Relaxed point defects in Ir2Si3Se3 (R-3)

Each is one defect in a periodic cell, named by the atoms that it adds and removes. Nearby atoms may have rearranged, and its site needn't be the most stable one. Unless it was free, the lattice is the bulk crystal's, which may come from another functional.

One interstitial Ir atom (Ir17Se24Si24, charge -4, atomic moments summing to 0.7 μB), loosely relaxed in r2SCAN+rVV10:
65
Lattice="-5.9307 10.2722 0 -11.8613 0 0 0 6.8481 9.8218" pbc="T T T"
Ir -5.697 9.887 0.478
Se -2.199 2.214 1.048
Se -8.77 0.829 1.101
Se -6.802 7.17 1.097
Ir -11.823 3.499 1.255
Ir -14.813 8.445 1.292
Ir -9.034 8.551 1.255
Ir -5.912 3.405 1.368
Si -14.715 6.165 1.546
Si -9.859 4.676 1.566
Si -10.997 9.679 1.561
Si -10.944 1.445 1.835
Si -7.627 10.286 1.805
Si -5.047 8.373 2.263
Si -3.953 3.253 2.607
Si -6.834 5.158 2.569
Si -12.955 12.062 2.615
Si -9.023 7.517 3.338
Si -12.705 4.028 3.36
Si -13.866 8.975 3.353
Ir -5.922 10.234 3.418
Ir -2.915 5.07 3.581
Ir -8.879 5.207 3.6
Ir -11.938 10.243 3.611
Se -5.113 6.304 3.834
Se -9.776 11.538 3.862
Se -14.721 12.971 3.88
Se -6.703 12.197 4.835
Se -13.944 7.124 4.916
Se -10.551 8.485 4.917
Se -7.23 8.625 4.856
Se -3.852 9.996 4.858
Se -11.093 4.936 4.978
Se -3.079 4.142 5.899
Se -7.998 5.57 5.913
Se -12.684 10.794 5.948
Ir -5.843 6.875 6.167
Ir -8.916 11.899 6.189
Ir -14.88 12.055 6.197
Ir -11.876 6.919 6.365
Si -3.925 8.142 6.42
Si -5.079 13.134 6.449
Si -8.781 9.59 6.453
Si -4.809 5.06 7.158
Si -10.959 11.924 7.229
Si -13.812 13.867 7.153
Si -12.788 8.735 7.452
Si -10.365 6.895 8.158
Si -6.835 7.446 8.198
Si -3.091 10.965 8.234
Si -7.917 12.49 8.206
Si -6.679 15.881 8.151
Ir -11.858 13.711 8.413
Ir -8.803 8.583 8.546
Ir -2.977 8.674 8.493
Ir -5.961 13.657 8.542
Se -3.004 6.081 8.715
Se -11.045 9.878 8.734
Se -15.558 14.912 8.692
Se -5.168 8.321 9.78
Se -7.988 10.628 9.803
Se -4.618 11.904 9.809
Se -13.18 12.072 9.792
Se -9.799 13.366 9.795
Se -12.631 15.663 9.784

One interstitial Si atom (Ir16Se24Si25, charge +2), loosely relaxed in r2SCAN+rVV10:
65
Lattice="-5.9307 10.2722 0 -11.8613 0 0 0 6.8481 9.8218" pbc="T T T"
Se -8.94 0.772 1.046
Se -2.133 2.183 1.048
Se -6.75 7.357 1.044
Ir -5.929 3.433 1.333
Ir -11.794 3.452 1.278
Ir -14.852 8.503 1.28
Ir -8.949 8.621 1.292
Si -9.856 4.69 1.53
Si -14.725 6.199 1.533
Si -10.997 9.685 1.545
Si -10.763 1.679 2.345
Si -5.045 8.5 2.327
Si -7.944 10.41 2.357
Si -7.043 1.77 2.539
Si -3.933 3.316 2.538
Si -6.825 5.223 2.528
Si -12.726 4.045 3.328
Si -9.007 7.512 3.334
Si -13.87 9.019 3.33
Ir -5.938 10.274 3.549
Ir -2.91 5.105 3.588
Ir -8.882 5.212 3.579
Ir -11.935 10.268 3.59
Se -5.098 6.373 3.805
Se -9.74 11.542 3.826
Se -14.808 12.944 3.834
Se -11.076 4.903 4.88
Se -13.942 7.156 4.876
Se -10.555 8.523 4.879
Se -7.198 8.597 4.925
Se -3.854 9.986 4.899
Se -6.74 12.23 4.889
Se -3.012 4.187 5.947
Se -8.085 5.585 5.929
Si -11.913 14.323 5.935
Se -12.691 10.785 5.951
Ir -5.835 6.793 6.203
Ir -11.858 6.865 6.242
Ir -8.916 11.909 6.193
Ir -14.911 12.035 6.201
Si -3.892 8.126 6.429
Si -8.781 9.606 6.448
Si -5.106 13.082 6.432
Si -10.944 11.808 7.272
Si -12.762 8.676 7.427
Si -14.046 13.801 7.361
Si -7 15.446 7.422
Si -4.605 5.289 7.482
Si -9.923 6.779 7.503
Si -3.096 10.938 8.246
Si -7.935 12.418 8.24
Si -6.797 7.446 8.268
Ir -11.855 13.734 8.361
Ir -8.843 8.524 8.506
Ir -2.943 8.644 8.501
Ir -6.005 13.682 8.495
Se -11.041 9.769 8.753
Se -15.708 14.982 8.771
Se -8.753 16.421 8.821
Se -5.14 8.333 9.792
Se -8.013 10.575 9.794
Se -4.636 11.94 9.795
Se -13.15 12.057 9.788
Se -9.784 13.416 9.792
Se -12.656 15.672 9.797

One interstitial Si atom (Ir16Se24Si25, charge +4), loosely relaxed in r2SCAN+rVV10:
65
Lattice="-5.9307 10.2722 0 -11.8613 0 0 0 6.8481 9.8218" pbc="T T T"
Se -8.935 0.774 1.035
Se -2.151 2.292 0.999
Se -6.734 7.232 1.016
Ir -5.942 3.449 1.337
Ir -11.796 3.47 1.269
Ir -14.812 8.505 1.278
Ir -8.969 8.648 1.317
Si -9.845 4.675 1.501
Si -14.7 6.189 1.523
Si -11.053 9.777 1.513
Si -10.739 1.718 2.315
Si -8.106 10.709 2.354
Si -7.066 1.782 2.522
Si -3.96 3.394 2.541
Si -4.846 8.444 2.469
Si -6.857 5.163 2.581
Si -7.281 8.552 2.902
Si -9.473 7.351 3.216
Si -12.72 4.092 3.317
Si -13.835 9.02 3.333
Ir -2.909 5.135 3.6
Ir -8.942 5.201 3.593
Ir -11.936 10.302 3.588
Ir -5.961 10.312 3.569
Se -8.878 2.678 3.838
Se -9.787 11.62 3.846
Se -5.118 6.341 3.872
Se -11.098 4.903 4.92
Se -13.941 7.177 4.885
Se -10.61 8.541 4.879
Se -3.83 10.008 4.892
Se -6.723 12.282 4.887
Se -7.098 8.725 5.216
Se -2.98 4.221 5.959
Se -8.069 5.613 5.952
Se -12.686 10.811 5.951
Ir -5.842 6.87 6.227
Ir -8.927 11.947 6.187
Ir -14.877 12.058 6.186
Ir -11.866 6.878 6.251
Si -5.053 13.109 6.44
Si -3.894 8.114 6.456
Si -8.882 9.682 6.531
Si -13.859 13.843 7.245
Si -4.81 5.089 7.265
Si -10.983 11.931 7.252
Si -1.099 5.208 7.447
Si -9.868 6.74 7.458
Si -12.758 8.673 7.451
Si -3.067 10.963 8.233
Si -7.919 12.446 8.226
Si -6.806 7.443 8.286
Ir -8.858 8.527 8.517
Ir -2.947 8.656 8.501
Ir -11.857 13.718 8.463
Ir -5.979 13.706 8.483
Se -11.052 9.793 8.741
Se -15.642 14.968 8.732
Se -2.918 6.125 8.782
Se -5.146 8.357 9.795
Se -8.019 10.592 9.785
Se -4.619 11.952 9.795
Se -13.153 12.06 9.802
Se -9.779 13.43 9.806
Se -12.646 15.659 9.813

One interstitial Si atom (Ir16Se24Si25, charge -2), loosely relaxed in r2SCAN+rVV10:
65
Lattice="-5.9307 10.2722 0 -11.8613 0 0 0 6.8481 9.8218" pbc="T T T"
Se -13.117 5.126 0.006
Se -8.87 0.715 0.98
Se -2.038 2.097 1.018
Se -6.686 7.315 1.019
Ir -11.714 3.386 1.265
Ir -5.879 3.407 1.275
Ir -14.795 8.441 1.256
Ir -8.878 8.563 1.281
Si -9.781 4.65 1.493
Si -14.676 6.134 1.524
Si -10.905 9.652 1.537
Si -10.679 1.603 2.299
Si -4.974 8.442 2.313
Si -7.918 10.378 2.401
Si -6.757 5.186 2.488
Si -12.833 12.016 2.548
Si -3.921 3.202 2.609
Si -12.674 3.982 3.29
Si -8.936 7.458 3.307
Si -13.826 8.955 3.313
Ir -5.855 10.223 3.519
Ir -8.804 5.15 3.559
Ir -2.826 5.072 3.567
Ir -11.851 10.2 3.57
Si -9.721 11.417 3.713
Se -5.048 6.325 3.785
Se -14.71 12.874 3.815
Se -10.508 8.466 4.836
Se -6.73 12.182 4.84
Se -11.014 4.844 4.851
Se -13.887 7.105 4.883
Se -7.177 8.596 4.9
Se -3.804 9.902 4.91
Se -11.209 13.303 5.06
Se -8.011 5.52 5.926
Se -2.772 4.261 6.021
Se -12.676 10.624 5.953
Ir -5.823 6.804 6.137
Ir -8.989 11.97 6.114
Ir -11.774 6.809 6.228
Ir -14.853 11.967 6.181
Si -8.807 9.633 6.37
Si -5.044 13.04 6.411
Si -3.868 8.019 6.458
Si -10.878 15.053 6.891
Si -11.057 11.876 7.182
Si -13.859 13.75 7.27
Si -9.781 6.692 7.408
Si -12.695 8.585 7.436
Si -6.938 15.475 7.514
Si -6.719 7.404 8.209
Si -3.03 10.871 8.234
Si -7.915 12.421 8.201
Ir -8.778 8.489 8.436
Ir -2.876 8.579 8.488
Ir -11.858 13.638 8.484
Ir -5.939 13.633 8.476
Se -10.994 9.699 8.722
Se -15.614 14.917 8.717
Se -8.692 16.353 8.793
Se -7.964 10.541 9.724
Se -5.073 8.28 9.771
Se -4.573 11.89 9.764
Se -9.731 13.375 9.78
Se -12.579 15.629 9.792

One interstitial Si atom (Ir16Se24Si25, charge -4), loosely relaxed in r2SCAN+rVV10:
65
Lattice="-5.9307 10.2722 0 -11.8613 0 0 0 6.8481 9.8218" pbc="T T T"
Se -5.16 1.463 0.008
Se -7.989 3.724 0.026
Se -4.629 5.074 0.025
Se -13.186 5.225 0.032
Se -9.784 6.502 0.033
Se -12.603 8.806 0.024
Si -17.671 10.278 0.209
Se -2.221 2.228 1.12
Se -6.74 7.219 1.12
Se -8.79 0.824 1.16
Ir -11.821 3.498 1.31
Ir -14.76 8.485 1.299
Ir -8.963 8.545 1.293
Ir -5.904 3.419 1.403
Si -9.855 4.652 1.626
Si -14.753 6.208 1.618
Si -10.95 9.672 1.612
Si -10.976 1.4 1.922
Si -5.116 8.824 1.91
Si -7.545 10.293 1.87
Si -3.945 3.268 2.645
Si -6.772 5.187 2.643
Si -12.932 12.068 2.659
Si -12.695 4.021 3.391
Si -8.976 7.511 3.374
Si -13.872 9.003 3.365
Ir -2.898 5.067 3.644
Ir -8.846 5.206 3.636
Ir -5.931 10.262 3.576
Ir -11.924 10.24 3.652
Se -5.118 6.242 3.927
Se -9.782 11.57 3.926
Se -14.652 12.976 3.946
Se -13.972 7.149 4.897
Se -10.552 8.478 4.942
Se -7.222 8.616 4.925
Se -3.853 9.984 4.912
Se -6.707 12.207 4.918
Se -11.042 4.896 4.956
Se -8.003 5.565 5.973
Se -12.684 10.767 5.995
Se -8.926 14.436 5.993
Ir -5.849 6.859 6.249
Ir -11.91 6.854 6.278
Ir -8.914 11.904 6.257
Ir -14.866 12.03 6.253
Si -3.93 8.135 6.467
Si -8.8 9.575 6.495
Si -5.063 13.086 6.474
Si -13.831 13.858 7.222
Si -4.811 5.091 7.284
Si -10.969 11.9 7.278
Si -12.78 8.654 7.495
Si -7.05 15.442 7.496
Si -10.386 6.84 8.039
Si -6.848 7.443 8.262
Si -3.071 10.948 8.292
Si -7.936 12.412 8.296
Ir -2.968 8.646 8.542
Ir -11.857 13.694 8.472
Ir -5.998 13.656 8.539
Ir -8.855 8.553 8.586
Se -15.607 14.921 8.729
Se -11.062 9.853 8.766
Se -8.891 16.338 8.769

One interstitial Si atom (Ir16Se24Si25, charge +1, atomic moments summing to 0.6 μB), loosely relaxed in r2SCAN+rVV10:
65
Lattice="-5.9307 10.2722 0 -11.8613 0 0 0 6.8481 9.8218" pbc="T T T"
Se -8.936 0.776 1.046
Se -6.75 7.356 1.047
Se -2.136 2.189 1.052
Ir -5.93 3.438 1.339
Ir -11.795 3.456 1.281
Ir -14.85 8.508 1.283
Ir -8.949 8.622 1.29
Si -9.856 4.699 1.532
Si -14.723 6.203 1.537
Si -10.999 9.682 1.54
Si -10.759 1.684 2.348
Si -5.044 8.498 2.327
Si -7.947 10.412 2.352
Si -7.045 1.773 2.543
Si -3.934 3.323 2.549
Si -6.827 5.227 2.541
Si -12.725 4.048 3.332
Si -9.008 7.518 3.335
Si -13.869 9.018 3.333
Ir -5.941 10.276 3.544
Ir -2.906 5.11 3.594
Ir -8.888 5.216 3.586
Ir -11.934 10.27 3.591
Se -5.099 6.376 3.816
Se -9.738 11.548 3.834
Se -14.815 12.943 3.835
Se -11.082 4.904 4.889
Se -13.94 7.162 4.881
Se -10.556 8.525 4.878
Se -7.214 8.599 4.914
Se -3.857 9.978 4.899
Se -6.735 12.231 4.893
Si -11.964 14.214 5.882
Se -2.945 4.207 5.971
Se -8.129 5.602 5.959
Se -12.691 10.778 5.954
Ir -5.842 6.826 6.202
Ir -11.853 6.873 6.247
Ir -8.91 11.916 6.203
Ir -14.927 12.02 6.197
Si -3.905 8.123 6.442
Si -5.102 13.081 6.446
Si -8.783 9.611 6.451
Si -10.943 11.812 7.281
Si -14.001 13.818 7.274
Si -4.618 5.215 7.366
Si -12.761 8.668 7.435
Si -6.996 15.451 7.431
Si -9.901 6.776 7.492
Si -3.095 10.938 8.247
Si -6.794 7.449 8.262
Si -7.932 12.431 8.253
Ir -11.855 13.721 8.374
Ir -8.838 8.531 8.512
Ir -2.943 8.642 8.506
Ir -5.997 13.683 8.507
Se -2.83 6.137 8.801
Se -11.041 9.77 8.758
Se -15.704 14.994 8.772
Se -5.139 8.329 9.798
Se -8.017 10.583 9.802
Se -4.627 11.943 9.805
Se -13.152 12.063 9.791
Se -9.788 13.419 9.796
Se -12.653 15.663 9.794

One interstitial Si atom (Ir16Se24Si25, charge +3, atomic moments summing to 0.7 μB), loosely relaxed in r2SCAN+rVV10:
65
Lattice="-5.9307 10.2722 0 -11.8613 0 0 0 6.8481 9.8218" pbc="T T T"
Se -8.944 0.769 1.041
Se -2.154 2.276 1.003
Se -6.731 7.318 1.018
Ir -5.942 3.447 1.33
Ir -11.809 3.469 1.264
Ir -14.831 8.508 1.274
Ir -8.951 8.668 1.298
Si -9.85 4.669 1.489
Si -14.724 6.194 1.518
Si -11.032 9.758 1.507
Si -10.756 1.708 2.305
Si -8.059 10.648 2.332
Si -4.944 8.451 2.381
Si -7.057 1.771 2.516
Si -3.961 3.382 2.538
Si -6.858 5.174 2.563
Si -9.434 7.346 3.204
Si -7.354 8.448 3.164
Si -12.733 4.09 3.312
Si -13.841 9.023 3.322
Ir -2.921 5.137 3.591
Ir -8.945 5.167 3.573
Ir -11.924 10.293 3.58
Ir -5.977 10.296 3.567
Se -9.768 11.606 3.829
Se -14.81 12.935 3.825
Se -5.148 6.361 3.864
Se -11.096 4.901 4.903
Se -13.934 7.173 4.869
Se -10.569 8.529 4.866
Se -15.67 10.005 4.872
Se -6.734 12.297 4.868
Se -6.913 8.961 5.491
Se -2.982 4.224 5.947
Se -8.069 5.636 5.943
Se -12.681 10.805 5.942
Ir -11.857 6.876 6.239
Ir -5.837 6.867 6.242
Ir -8.948 11.964 6.188
Ir -14.878 12.058 6.175
Si -3.869 8.102 6.439
Si -5.059 13.109 6.431
Si -8.86 9.697 6.548
Si -4.819 5.076 7.249
Si -10.991 11.933 7.249
Si -13.864 13.852 7.233
Si -1.099 5.205 7.435
Si -9.862 6.739 7.45
Si -12.752 8.669 7.44
Si -3.073 10.963 8.225
Si -7.936 12.454 8.228
Si -6.814 7.421 8.305
Ir -8.867 8.521 8.53
Ir -2.94 8.656 8.491
Ir -11.865 13.713 8.462
Ir -5.987 13.696 8.474
Se -11.057 9.788 8.74
Se -15.652 14.964 8.724
Se -2.913 6.125 8.76
Se -5.144 8.351 9.79
Se -8.021 10.588 9.781
Se -4.634 11.95 9.785
Se -13.167 12.059 9.801
Se -9.773 13.431 9.8
Se -12.653 15.651 9.821

One interstitial Si atom (Ir16Se24Si25, charge -1, atomic moments summing to 0.6 μB), loosely relaxed in r2SCAN+rVV10:
65
Lattice="-5.9307 10.2722 0 -11.8613 0 0 0 6.8481 9.8218" pbc="T T T"
Se -8.886 0.714 0.988
Se -2.036 2.107 0.995
Se -6.691 7.308 1.015
Ir -11.715 3.39 1.262
Ir -5.872 3.393 1.28
Ir -14.809 8.444 1.253
Ir -8.89 8.56 1.266
Si -9.781 4.642 1.507
Si -14.677 6.139 1.508
Si -10.924 9.644 1.539
Si -10.685 1.614 2.308
Si -4.988 8.429 2.318
Si -7.878 10.364 2.308
Si -3.859 3.22 2.534
Si -6.752 5.172 2.502
Si -12.864 11.993 2.528
Si -12.662 3.996 3.292
Si -8.926 7.461 3.316
Si -13.845 8.946 3.308
Ir -5.883 10.227 3.514
Ir -2.823 5.075 3.553
Ir -8.801 5.151 3.564
Ir -11.875 10.176 3.569
Se -5.046 6.314 3.801
Si -9.79 11.479 3.758
Se -14.71 12.878 3.815
Se -10.512 8.457 4.841
Se -6.73 12.19 4.842
Se -11.008 4.846 4.852
Se -13.89 7.107 4.878
Se -7.184 8.584 4.893
Se -3.815 9.922 4.887
Se -11.136 13.124 4.989
Se -7.989 5.526 5.93
Se -2.83 4.244 5.988
Se -12.687 10.598 5.974
Ir -8.958 11.949 6.126
Ir -11.783 6.799 6.232
Ir -5.803 6.82 6.17
Ir -14.846 11.968 6.176
Si -3.866 8.063 6.435
Si -8.806 9.621 6.382
Si -5.038 13.039 6.41
Si -4.768 5.042 7.228
Si -11.057 11.902 7.155
Si -13.833 13.759 7.248
Si -9.785 6.687 7.41
Si -12.699 8.573 7.448
Si -6.957 15.427 7.453
Si -6.737 7.427 8.22
Si -3.023 10.873 8.23
Si -7.898 12.399 8.205
Ir -8.792 8.489 8.448
Ir -2.895 8.571 8.483
Ir -5.941 13.632 8.474
Ir -11.839 13.664 8.473
Se -11.003 9.695 8.724
Se -15.612 14.912 8.709
Se -8.78 16.321 8.748
Se -7.967 10.533 9.743
Se -5.084 8.275 9.775
Se -4.574 11.887 9.761
Se -13.108 11.984 9.804
Se -9.73 13.358 9.794
Se -12.6 15.634 9.802

One interstitial Si atom (Ir16Se24Si25, charge -3, atomic moments summing to 0.6 μB), loosely relaxed in r2SCAN+rVV10:
65
Lattice="-5.9307 10.2722 0 -11.8613 0 0 0 6.8481 9.8218" pbc="T T T"
Se -2.062 2.105 1.05
Se -6.681 7.303 1.017
Se -14.785 10.97 1.01
Ir -11.718 3.372 1.278
Ir -5.879 3.398 1.287
Ir -14.775 8.431 1.261
Ir -8.872 8.561 1.29
Si -9.785 4.641 1.485
Si -14.653 6.121 1.51
Si -10.893 9.659 1.555
Si -4.966 8.426 2.303
Si -7.874 10.368 2.331
Si -16.6 11.874 2.308
Si -6.759 5.165 2.52
Si -12.845 12.006 2.557
Si -3.997 3.236 2.713
Si -12.681 3.982 3.296
Si -8.94 7.459 3.318
Si -13.81 8.941 3.321
Ir -5.853 10.213 3.51
Ir -2.833 5.08 3.572
Ir -8.827 5.154 3.561
Ir -11.845 10.204 3.583
Se -5.045 6.351 3.778
Se -14.75 12.863 3.797
Si -9.801 11.514 3.911
Se -11.023 4.842 4.857
Se -13.883 7.097 4.892
Se -10.505 8.458 4.86
Se -7.175 8.581 4.889
Se -3.794 9.893 4.9
Se -6.663 12.164 4.86
Se -11.71 13.621 4.991
Se -8.05 5.565 5.938
Se -2.829 4.163 5.959
Se -12.643 10.634 5.955
Ir -5.82 6.836 6.141
Ir -8.813 11.851 6.118
Ir -11.787 6.797 6.242
Ir -14.843 11.959 6.169
Si -8.771 9.579 6.423
Si -5.018 13.035 6.425
Si -3.853 8.019 6.463
Si -4.973 4.787 6.824
Si -11.005 12.131 6.83
Si -13.787 13.757 7.172
Si -9.794 6.672 7.437
Si -12.654 8.57 7.493
Si -6.968 15.439 7.492
Si -6.708 7.385 8.229
Si -2.999 10.875 8.231
Si -7.892 12.392 8.219
Ir -11.821 13.64 8.427
Ir -8.767 8.445 8.473
Ir -2.869 8.579 8.496
Ir -5.93 13.628 8.486
Se -15.591 14.909 8.718
Se -10.986 9.635 8.761
Se -8.702 16.339 8.785
Se -5.063 8.273 9.785
Se -7.967 10.521 9.757
Se -4.559 11.879 9.771
Se -13.081 11.97 9.792
Se -9.719 13.36 9.763
Se -12.551 15.604 9.799

One interstitial Se atom (Ir16Se25Si24, charge +2), relaxed in r2SCAN+rVV10:
65
Lattice="-5.9307 10.2722 0 -11.8613 0 0 0 6.8481 9.8218" pbc="T T T"
Se -2.141 2.189 1.038
Se -8.939 0.772 1.056
Se -6.756 7.357 1.052
Ir -5.934 3.434 1.343
Ir -11.8 3.453 1.278
Ir -14.85 8.506 1.285
Ir -8.951 8.627 1.291
Si -9.858 4.69 1.529
Si -14.723 6.2 1.53
Si -11.001 9.691 1.539
Si -5.045 8.511 2.32
Si -10.767 1.683 2.353
Si -7.95 10.414 2.364
Si -7.053 1.77 2.538
Si -3.93 3.318 2.542
Si -6.849 5.229 2.523
Si -12.73 4.043 3.324
Si -9.042 7.514 3.322
Si -13.866 9.022 3.332
Ir -2.906 5.108 3.595
Ir -8.909 5.226 3.587
Ir -11.933 10.278 3.592
Ir -5.937 10.267 3.558
Se -5.103 6.369 3.784
Se -9.731 11.552 3.84
Se -14.815 12.949 3.84
Se -11.101 4.907 4.888
Se -13.949 7.161 4.87
Se -10.554 8.535 4.88
Se -7.184 8.584 4.935
Se -3.86 9.975 4.913
Se -6.725 12.228 4.897
Se -11.886 14.278 5.872
Se -2.848 4.214 5.997
Se -8.284 5.703 5.989
Se -12.685 10.795 5.957
Ir -5.893 6.688 6.164
Ir -11.869 6.894 6.247
Ir -8.88 11.905 6.212
Ir -14.921 12.036 6.196
Si -3.92 8.082 6.419
Si -8.762 9.605 6.471
Si -5.101 13.084 6.455
Si -14.026 13.883 7.229
Si -10.911 11.771 7.292
Si -4.507 5.2 7.398
Si -1.038 5.185 7.435
Si -12.777 8.682 7.428
Si -9.931 6.796 7.502
Si -3.108 10.941 8.237
Si -6.818 7.398 8.271
Si -7.906 12.419 8.259
Ir -11.844 13.716 8.338
Ir -8.843 8.529 8.526
Ir -2.966 8.638 8.493
Ir -5.985 13.688 8.52
Se -11.043 9.76 8.765
Se -15.714 15.011 8.78
Se -8.725 16.423 8.824
Se -5.154 8.321 9.783
Se -8.015 10.58 9.81
Se -4.627 11.939 9.81
Se -13.142 12.068 9.773
Se -9.787 13.415 9.788
Se -12.656 15.647 9.791

One interstitial Se atom (Ir16Se25Si24, charge +4), loosely relaxed in r2SCAN+rVV10:
65
Lattice="-5.9307 10.2722 0 -11.8613 0 0 0 6.8481 9.8218" pbc="T T T"
Se -9.8 6.659 0.046
Se -2.089 2.301 0.947
Se -6.726 7.297 1.037
Se -8.942 0.785 1.051
Se -6.953 10.369 1.198
Ir -5.932 3.445 1.338
Ir -11.781 3.51 1.288
Ir -14.847 8.508 1.284
Ir -8.876 8.716 1.269
Si -9.845 4.754 1.548
Si -14.715 6.209 1.528
Si -11.042 9.755 1.488
Si -10.626 1.838 2.394
Si -4.971 8.362 2.398
Si -7.063 1.761 2.504
Si -3.975 3.399 2.552
Si -6.836 5.205 2.561
Si -8.342 10.026 3.147
Si -12.71 4.101 3.34
Si -9.066 7.482 3.349
Si -13.869 9.007 3.322
Ir -5.949 10.315 3.453
Ir -2.917 5.124 3.591
Ir -8.882 5.223 3.605
Ir -11.954 10.279 3.585
Se -8.834 2.719 3.86
Se -5.121 6.346 3.857
Se -9.863 11.62 3.933
Se -11.077 4.932 4.899
Se -13.958 7.178 4.887
Se -10.601 8.53 4.871
Se -7.259 8.642 4.934
Se -3.898 10.028 4.874
Se -6.739 12.283 4.869
Se -3.012 4.22 5.954
Se -8.075 5.614 5.973
Se -12.7 10.806 5.95
Ir -5.869 6.873 6.194
Ir -8.94 11.962 6.22
Ir -14.895 12.065 6.179
Ir -11.872 6.88 6.25
Si -3.937 8.134 6.432
Si -5.072 13.129 6.445
Si -8.834 9.671 6.52
Si -4.859 5.095 7.236
Si -10.991 11.926 7.285
Si -13.88 13.842 7.261
Si -1.11 5.201 7.433
Si -12.76 8.69 7.432
Si -9.874 6.756 7.465
Si -3.085 10.982 8.224
Si -7.911 12.453 8.245
Si -6.811 7.477 8.253
Ir -8.857 8.545 8.525
Ir -2.954 8.676 8.489
Ir -11.872 13.737 8.476
Ir -6.002 13.71 8.5
Se -2.991 6.119 8.688
Se -11.053 9.807 8.748
Se -15.669 14.983 8.743
Se -5.148 8.362 9.785
Se -8.027 10.614 9.804
Se -4.636 11.958 9.785
Se -13.16 12.08 9.807
Se -12.671 15.685 9.808

One interstitial Se atom (Ir16Se25Si24, charge -2), loosely relaxed in r2SCAN+rVV10:
65
Lattice="-5.9307 10.2722 0 -11.8613 0 0 0 6.8481 9.8218" pbc="T T T"
Se -5.134 1.439 0.016
Se -8.048 3.732 0.016
Se -4.605 5.103 0.013
Se -8.961 0.745 1.037
Se -6.75 7.383 1.041
Se -2.108 2.158 1.053
Ir -11.781 3.448 1.262
Ir -5.93 3.427 1.346
Ir -14.852 8.477 1.258
Ir -8.961 8.619 1.255
Si -9.848 4.697 1.52
Si -14.732 6.181 1.522
Si -11.007 9.671 1.516
Si -10.761 1.678 2.33
Si -5.03 8.473 2.33
Si -7.948 10.386 2.333
Si -3.923 3.288 2.545
Si -6.814 5.233 2.543
Si -12.989 12.035 2.545
Si -12.677 4.11 3.314
Si -9.083 7.518 3.308
Si -13.843 8.938 3.314
Ir -5.936 10.271 3.51
Ir -2.907 5.084 3.561
Ir -8.873 5.221 3.558
Ir -11.945 10.251 3.553
Se -5.103 6.353 3.842
Se -9.735 11.51 3.837
Se -14.807 12.948 3.848
Se -11.072 4.944 4.803
Se -13.924 7.129 4.822
Se -10.605 8.486 4.799
Se -7.276 8.574 4.828
Se -15.657 9.964 4.822
Se -6.738 12.285 4.82
Se -3.012 4.203 5.92
Se -8.078 5.575 5.929
Se -12.658 10.768 5.922
Ir -11.863 6.85 6.219
Ir -5.907 6.853 6.201
Ir -14.85 11.993 6.199
Ir -8.9 11.959 6.196
Si -4.252 8.432 6.607
Si -8.286 9.76 6.636
Si -5.202 12.549 6.644
Si -4.818 5.113 7.237
Si -10.952 11.884 7.23
Si -13.895 13.81 7.235
Se -5.929 10.263 7.284
Si -1.082 5.159 7.395
Si -9.856 6.758 7.398
Si -12.774 8.633 7.406
Si -6.805 7.417 8.278
Si -3.016 10.943 8.279
Si -7.967 12.46 8.274
Ir -11.867 13.692 8.415
Ir -8.833 8.499 8.529
Ir -2.934 8.646 8.53
Ir -6.018 13.672 8.527
Se -2.924 6.099 8.702
Se -11.036 9.759 8.706
Se -15.678 14.952 8.697
Se -13.141 12.048 9.81
Se -9.801 13.416 9.808
Se -12.657 15.627 9.8

Ir in place of one Si atom (Ir17Se24Si23, charge +1), loosely relaxed in r2SCAN+rVV10:
64
Lattice="-5.9307 10.2722 0 -11.8613 0 0 0 6.8481 9.8218" pbc="T T T"
Se -13.165 5.177 0.006
Se -9.838 6.547 0.083
Se -8.926 0.781 1.032
Se -2.139 2.166 1.063
Se -6.736 7.357 1.073
Ir -11.798 3.428 1.307
Ir -14.844 8.487 1.294
Ir -8.942 8.618 1.301
Ir -5.917 3.446 1.351
Si -14.733 6.178 1.548
Si -11.001 9.682 1.533
Si -9.863 4.649 1.6
Si -10.744 1.661 2.352
Si -5.023 8.47 2.363
Si -7.937 10.403 2.366
Si -7.034 1.77 2.538
Si -3.915 3.31 2.548
Si -6.815 5.224 2.565
Si -13.868 9.01 3.341
Si -12.719 4.022 3.358
Si -8.975 7.512 3.357
Ir -2.903 5.09 3.611
Ir -8.868 5.205 3.619
Ir -11.931 10.262 3.586
Ir -5.925 10.263 3.552
Se -9.732 11.523 3.842
Se -14.785 12.933 3.849
Se -5.098 6.342 3.852
Se -11.063 4.897 4.902
Se -13.934 7.146 4.888
Se -10.569 8.502 4.871
Se -7.217 8.595 4.909
Se -3.839 9.975 4.909
Se -6.705 12.226 4.898
Se -12.694 10.764 5.95
Se -8.044 5.582 5.976
Se -8.905 14.45 6.006
Ir -5.849 6.857 6.212
Ir -8.941 11.855 6.155
Ir -14.876 12.026 6.202
Ir -11.852 6.859 6.254
Si -8.823 9.565 6.41
Si -5.055 13.105 6.433
Si -3.914 8.113 6.461
Si -4.808 5.095 7.28
Si -10.999 11.858 7.253
Si -13.865 13.807 7.259
Si -9.845 6.722 7.444
Si -1.087 5.209 7.469
Si -12.76 8.646 7.453
Si -6.793 7.465 8.249
Si -3.062 10.932 8.259
Ir -8.154 12.56 8.415
Ir -8.855 8.512 8.487
Ir -2.944 8.628 8.514
Ir -11.858 13.68 8.463
Ir -5.938 13.729 8.507
Se -11.054 9.764 8.75
Se -15.653 14.95 8.744
Se -8.852 16.366 8.769
Se -5.146 8.337 9.8
Se -8.047 10.642 9.788
Se -4.612 11.936 9.811
Se -12.654 15.653 9.813
